Relaxed surfaces of Ti3NiO (Cmcm)

Miller indices refer to the conventional cell with roughly a = 3.0 Å, b = 10.1 Å, c = 8.0 Å. A slab's termination, or an adsorbate's site, needn't be the most stable one. Unless it was free, the lattice is the bulk crystal's, which may come from another functional.

A (130) slab (10 Ni, 10 O and 30 Ti atoms), relaxed in PBEsol:
50
Lattice="6.7952 0 0 0 8.0743 0 0 0 24.8571" pbc="T T F"
Ni 1.789 6.056 7.611
Ti 4.284 6.056 7.708
O 4.746 0.031 7.763
O 4.746 4.006 7.763
Ti 6.746 4.45 7.811
Ti 6.746 7.661 7.811
Ti 2.768 0.469 8.233
Ti 2.768 3.568 8.233
Ti 5.123 2.019 8.342
Ni 0.842 2.019 8.508
Ni 6.667 6.056 9.525
Ti 2.396 6.056 9.838
Ti 4.755 4.455 9.936
Ti 4.755 7.657 9.936
O 2.756 0.019 10.219
O 2.756 4.018 10.219
Ti 0.74 0.414 10.401
Ti 0.74 3.624 10.401
Ti 3.218 2.019 10.614
Ni 5.738 2.019 10.657
Ni 4.671 6.056 11.785
Ti 0.308 6.056 12.059
Ti 2.748 4.515 12.238
Ti 2.748 7.596 12.238
O 0.715 0 12.429
O 0.715 4.037 12.429
Ti 5.478 0.478 12.619
Ti 5.478 3.559 12.619
Ti 1.123 2.019 12.798
Ni 3.555 2.019 13.072
Ni 2.488 6.056 14.2
Ti 5.008 6.056 14.243
Ti 0.691 4.451 14.456
Ti 0.691 7.661 14.456
O 5.47 4.056 14.638
O 5.47 8.055 14.638
Ti 3.471 0.417 14.921
Ti 3.471 3.62 14.921
Ti 5.83 2.019 15.019
Ni 1.559 2.019 15.332
Ni 0.589 6.056 16.349
Ti 3.103 6.056 16.515
Ti 5.458 4.506 16.624
Ti 5.458 7.606 16.624
Ti 1.48 0.413 17.046
Ti 1.48 3.624 17.046
Ti 3.942 2.019 17.149
O 3.48 4.068 17.094
O 3.48 8.043 17.094
Ni 6.437 2.019 17.246

A (010) slab (12 Ni, 12 O and 36 Ti atoms), relaxed in PBEsol:
60
Lattice="6.06 0 0 0 8.0743 0 0 0 29.8547" pbc="T T F"
O 0.044 4.169 7.507
O 0.044 7.943 7.507
Ti 0.065 6.056 7.873
Ti 3.04 6.056 8.54
Ti 4.602 0.401 8.619
Ti 4.602 3.636 8.619
Ti 1.474 0.469 8.691
Ti 1.474 3.568 8.691
Ni 3.134 2.019 9.693
Ni 5.939 2.019 9.821
Ni 4.803 6.056 9.94
Ni 1.271 6.056 9.962
Ti 3.024 4.508 10.998
Ti 3.024 7.604 10.998
Ti 0.01 4.361 11.092
Ti 0.01 7.751 11.092
Ti 1.561 2.019 11.764
Ti 4.499 2.019 11.86
O 1.531 0.007 12.413
O 4.531 0.005 12.405
O 1.531 4.03 12.413
O 4.531 4.032 12.405
Ti 4.558 6.056 12.914
Ti 1.507 6.056 12.978
Ti 3.027 0.44 13.727
Ti 3.027 3.597 13.727
Ti 0.008 0.48 13.762
Ti 0.008 3.558 13.762
Ni 1.584 2.019 14.944
Ni 4.474 2.019 14.938
Ni 3.101 6.056 14.917
Ni 5.991 6.056 14.91
Ti 1.507 4.517 16.092
Ti 4.548 4.477 16.127
Ti 1.507 7.595 16.092
Ti 4.548 7.634 16.127
Ti 0.008 2.019 16.877
Ti 3.017 2.019 16.94
O 3.044 4.042 17.45
O 6.044 4.044 17.442
O 3.044 8.069 17.45
O 6.044 8.068 17.442
Ti 3.076 6.056 17.995
Ti 6.014 6.056 18.091
Ti 1.505 0.323 18.763
Ti 1.505 3.714 18.763
Ti 4.551 0.47 18.857
Ti 4.551 3.567 18.857
Ni 0.244 2.019 19.892
Ni 2.772 2.019 19.915
Ni 1.636 6.056 20.033
Ni 4.441 6.056 20.161
Ti 2.973 4.438 21.235
Ti 0.041 4.506 21.164
Ti 0.041 7.606 21.164
Ti 2.973 7.673 21.235
Ti 4.535 2.019 21.314
Ti 1.45 2.019 21.981
O 1.471 0.132 22.347
O 1.471 3.905 22.347

A (011) slab (8 Ni, 8 O and 24 Ti atoms), relaxed in PBEsol with the first 15 atoms held:
40
Lattice="3.03 0 0 0 12.9332 0 0 0 27.3528" pbc="T T F"
Ti 1.515 1.522 11.975
O 0 2.851 12.47
Ni 0 6.073 12.46
O 1.515 9.318 12.47
Ni 0 12.564 12.479
Ti 1.515 4.181 12.964
Ti 1.515 7.618 13.695
Ti 0 10.093 13.657
Ti 0 2.031 14.398
Ti 1.515 12.489 14.436
Ti 0 5.468 15.129
O 0 0.331 15.623
Ni 1.515 3.576 15.633
O 1.515 6.798 15.623
Ni 1.515 10.019 15.614
Ti 0 2.409 7.622
Ti 1.515 4.652 8.157
Ti 0 7.123 8.252
Ti 0 10.448 8.928
O 1.515 11.798 9.234
Ni 1.515 2.145 9.343
O 0 5.41 9.344
Ni 1.515 8.604 9.313
Ti 0 0.14 9.789
Ti 0 3.717 10.545
Ti 1.515 6.156 10.542
Ti 1.515 11.005 11.233
Ti 0 8.537 11.302
Ti 0 8.142 16.15
Ti 1.515 1.141 16.812
Ti 0 11.582 16.877
Ti 0 3.511 17.514
Ti 1.515 5.896 17.571
Ti 1.515 9.516 18.27
Ni 0 7.56 18.554
O 1.515 4.278 18.716
Ni 0 1.04 18.792
O 0 10.759 18.9
Ti 1.515 12.121 19.176
Ti 1.515 2.584 19.649

A (131) slab (10 Ni, 10 O and 30 Ti atoms), relaxed in PBEsol with the first 19 atoms held:
50
Lattice="6.7952 0 0 2.0266 8.3826 0 0 0 24.9797" pbc="T T F"
O 4.769 7.172 10.785
Ti 2.754 7.539 11.121
Ti 3.16 0.633 11.689
Ti 4.757 3.166 11.772
Ni 5.645 0.58 11.879
O 2.742 2.678 11.869
Ni 6.635 4.777 11.859
Ti 0.727 2.19 11.967
Ti 2.324 4.724 12.049
Ti 4.757 6.2 12.618
O 2.742 6.567 12.954
Ti 7.522 6.934 13.29
Ti 1.134 0.027 13.859
Ti 2.73 2.561 13.941
O 0.715 2.073 14.039
Ni 4.608 4.171 14.029
Ni 5.645 8.357 14.049
Ti 5.496 1.585 14.137
Ti 7.092 4.118 14.219
O 6.774 3.975 7.351
Ni 3.015 1.96 7.5
Ti 1.985 4.414 7.54
Ti 0.636 2.027 7.647
Ti 4.837 3.479 7.741
Ni 3.844 5.963 7.731
Ti 6.337 5.914 7.85
Ti 1.968 7.411 8.344
O 6.767 7.763 8.541
Ti 4.779 8.174 8.952
Ti 5.137 1.211 9.421
Ti 6.768 3.784 9.61
Ni 1.891 5.432 9.64
O 4.747 3.271 9.735
Ni 0.783 1.144 9.779
Ti 2.696 2.782 9.754
Ti 4.377 5.325 9.915
Ti 6.772 6.811 10.468
Ti 2.747 5.593 14.813
O 7.525 5.962 15.111
Ti 5.514 6.295 15.466
Ti 7.985 7.829 15.967
Ti 0.699 1.973 16.062
Ni 3.628 7.819 16.135
Ti 3.466 0.976 16.202
Ti 5.048 3.451 16.25
Ni 2.551 3.576 16.259
O 5.482 1.418 16.353
Ti 7.429 4.992 16.864
O 5.448 5.124 17.275
Ti 3.638 5.813 17.368
